Relaxed structures: Ta8Pd

Films of Ta8Pd with (100) faces were cut to different thicknesses. Each has the bulk's composition, and bare surfaces. The in-plane lattice was held at the bulk's, and all atoms relaxed.

The (100) surface of Ta8Pd (I4/mmm), 4.8 Å film, relaxed in r2SCAN:
9
Lattice="9.6892 0 0 0 3.381 0 0 0 16.2441" pbc="T T F"
Ta 0 0 6.675
Ta 3.175 0 6.728
Ta 6.514 0 6.728
Ta 1.617 1.69 8.122
Pd 4.845 1.69 8.122
Ta 8.073 1.69 8.122
Ta 3.175 0 9.516
Ta 6.514 0 9.516
Ta 0 0 9.569

The (100) surface of Ta8Pd (I4/mmm), 4.8 Å film, relaxed in PBEsol:
9
Lattice="9.6333 0 0 0 3.3534 0 0 0 16.2441" pbc="T T F"
Ta 0 0 6.682
Ta 3.165 0 6.723
Ta 6.469 0 6.723
Ta 1.613 1.677 8.122
Pd 4.817 1.677 8.122
Ta 8.02 1.677 8.122
Ta 3.165 0 9.521
Ta 6.469 0 9.521
Ta 0 0 9.562

The (100) surface of Ta8Pd (I4/mmm), 9.6 Å film, relaxed in r2SCAN:
18
Lattice="9.6892 0 0 0 3.381 0 0 0 21.0591" pbc="T T F"
Ta 0 0 6.634
Ta 3.445 0 6.609
Ta 6.244 0 6.609
Ta 1.727 1.69 7.984
Ta 7.962 1.69 7.984
Pd 4.845 1.69 8.374
Ta 0 0 9.539
Ta 3.228 0 9.768
Ta 6.461 0 9.768
Ta 1.617 1.69 11.291
Ta 8.072 1.69 11.291
Ta 4.845 1.69 11.52
Pd 0 0 12.685
Ta 3.118 0 13.075
Ta 6.572 0 13.075
Ta 1.4 1.69 14.45
Ta 4.845 1.69 14.425
Ta 8.29 1.69 14.45

The (100) surface of Ta8Pd (I4/mmm), 9.6 Å film, relaxed in PBEsol:
18
Lattice="9.6333 0 0 0 3.3534 0 0 0 21.0591" pbc="T T F"
Ta 0 0 6.64
Ta 3.4 0 6.639
Ta 6.233 0 6.639
Ta 1.704 1.677 8.015
Ta 7.93 1.677 8.015
Pd 4.817 1.677 8.365
Ta 0 0 9.565
Ta 3.205 0 9.766
Ta 6.429 0 9.766
Ta 1.612 1.677 11.293
Ta 8.021 1.677 11.293
Ta 4.817 1.677 11.494
Pd 0 0 12.694
Ta 3.113 0 13.044
Ta 6.52 0 13.044
Ta 1.416 1.677 14.421
Ta 4.817 1.677 14.419
Ta 8.217 1.677 14.421

The (100) surface of Ta8Pd (I4/mmm), 14.4 Å film, relaxed in r2SCAN:
27
Lattice="9.6892 0 0 0 3.381 0 0 0 25.8742" pbc="T T F"
Ta 0 0 6.618
Ta 3.406 0 6.58
Ta 6.284 0 6.58
Ta 1.707 1.69 7.971
Ta 7.982 1.69 7.971
Pd 4.845 1.69 8.265
Ta 0 0 9.575
Ta 3.22 0 9.729
Ta 6.47 0 9.729
Ta 1.609 1.69 11.306
Ta 8.08 1.69 11.306
Ta 4.845 1.69 11.352
Pd 0 0 12.937
Ta 3.186 0 12.937
Ta 6.503 0 12.937
Ta 4.845 1.69 14.522
Ta 1.609 1.69 14.568
Ta 8.08 1.69 14.568
Ta 3.22 0 16.146
Ta 6.47 0 16.146
Ta 0 0 16.3
Pd 4.845 1.69 17.609
Ta 1.707 1.69 17.903
Ta 7.982 1.69 17.903
Ta 0 0 19.256
Ta 3.406 0 19.294
Ta 6.284 0 19.294

The (100) surface of Ta8Pd (I4/mmm), 14.4 Å film, relaxed in PBEsol:
27
Lattice="9.6333 0 0 0 3.3534 0 0 0 25.8742" pbc="T T F"
Ta 0 0 6.635
Ta 3.361 0 6.62
Ta 6.273 0 6.62
Ta 1.686 1.677 8.015
Ta 7.948 1.677 8.015
Pd 4.817 1.677 8.281
Ta 0 0 9.61
Ta 3.2 0 9.745
Ta 6.433 0 9.745
Ta 1.599 1.677 11.32
Ta 8.034 1.677 11.32
Ta 4.817 1.677 11.357
Pd 0 0 12.937
Ta 3.167 0 12.937
Ta 6.467 0 12.937
Ta 4.817 1.677 14.517
Ta 1.599 1.677 14.554
Ta 8.034 1.677 14.554
Ta 3.2 0 16.13
Ta 6.433 0 16.13
Ta 0 0 16.265
Pd 4.817 1.677 17.594
Ta 1.686 1.677 17.859
Ta 7.948 1.677 17.859
Ta 0 0 19.239
Ta 3.361 0 19.254
Ta 6.273 0 19.254

The (100) surface of Ta8Pd (I4/mmm), 19.3 Å film, relaxed in r2SCAN:
36
Lattice="9.6892 0 0 0 3.381 0 0 0 30.6893" pbc="T T F"
Ta 0 0 6.605
Ta 3.414 0 6.561
Ta 6.276 0 6.561
Ta 1.711 1.69 7.951
Ta 7.979 1.69 7.951
Pd 4.845 1.69 8.257
Ta 0 0 9.555
Ta 3.223 0 9.716
Ta 6.466 0 9.716
Ta 1.613 1.69 11.286
Ta 4.845 1.69 11.34
Ta 8.077 1.69 11.286
Pd 0 0 12.893
Ta 3.202 0 12.922
Ta 6.487 0 12.922
Ta 1.622 1.69 14.533
Ta 8.067 1.69 14.533
Ta 4.845 1.69 14.557
Ta 0 0 16.132
Ta 3.222 0 16.156
Ta 6.467 0 16.156
Ta 1.642 1.69 17.767
Pd 4.845 1.69 17.796
Ta 8.047 1.69 17.767
Ta 0 0 19.349
Ta 3.232 0 19.403
Ta 6.457 0 19.403
Ta 1.621 1.69 20.973
Ta 8.068 1.69 20.973
Ta 4.845 1.69 21.135
Pd 0 0 22.432
Ta 3.134 0 22.738
Ta 6.555 0 22.738
Ta 1.431 1.69 24.128
Ta 4.845 1.69 24.084
Ta 8.258 1.69 24.128

The (100) surface of Ta8Pd (I4/mmm), 19.3 Å film, relaxed in PBEsol:
36
Lattice="9.6333 0 0 0 3.3534 0 0 0 30.6893" pbc="T T F"
Ta 0 0 6.635
Ta 3.368 0 6.616
Ta 6.265 0 6.616
Ta 1.689 1.677 8.009
Ta 7.944 1.677 8.009
Pd 4.817 1.677 8.287
Ta 0 0 9.606
Ta 3.201 0 9.747
Ta 6.432 0 9.747
Ta 1.601 1.677 11.316
Ta 8.032 1.677 11.316
Ta 4.817 1.677 11.356
Pd 0 0 12.913
Ta 3.181 0 12.935
Ta 6.452 0 12.935
Ta 1.611 1.677 14.538
Ta 8.022 1.677 14.538
Ta 4.817 1.677 14.561
Ta 0 0 16.128
Ta 3.206 0 16.151
Ta 6.428 0 16.151
Ta 1.635 1.677 17.754
Pd 4.817 1.677 17.776
Ta 7.998 1.677 17.754
Ta 0 0 19.333
Ta 3.215 0 19.374
Ta 6.418 0 19.374
Ta 1.615 1.677 20.943
Ta 8.018 1.677 20.943
Ta 4.817 1.677 21.084
Pd 0 0 22.403
Ta 3.128 0 22.68
Ta 6.505 0 22.68
Ta 1.449 1.677 24.074
Ta 4.817 1.677 24.054
Ta 8.185 1.677 24.074
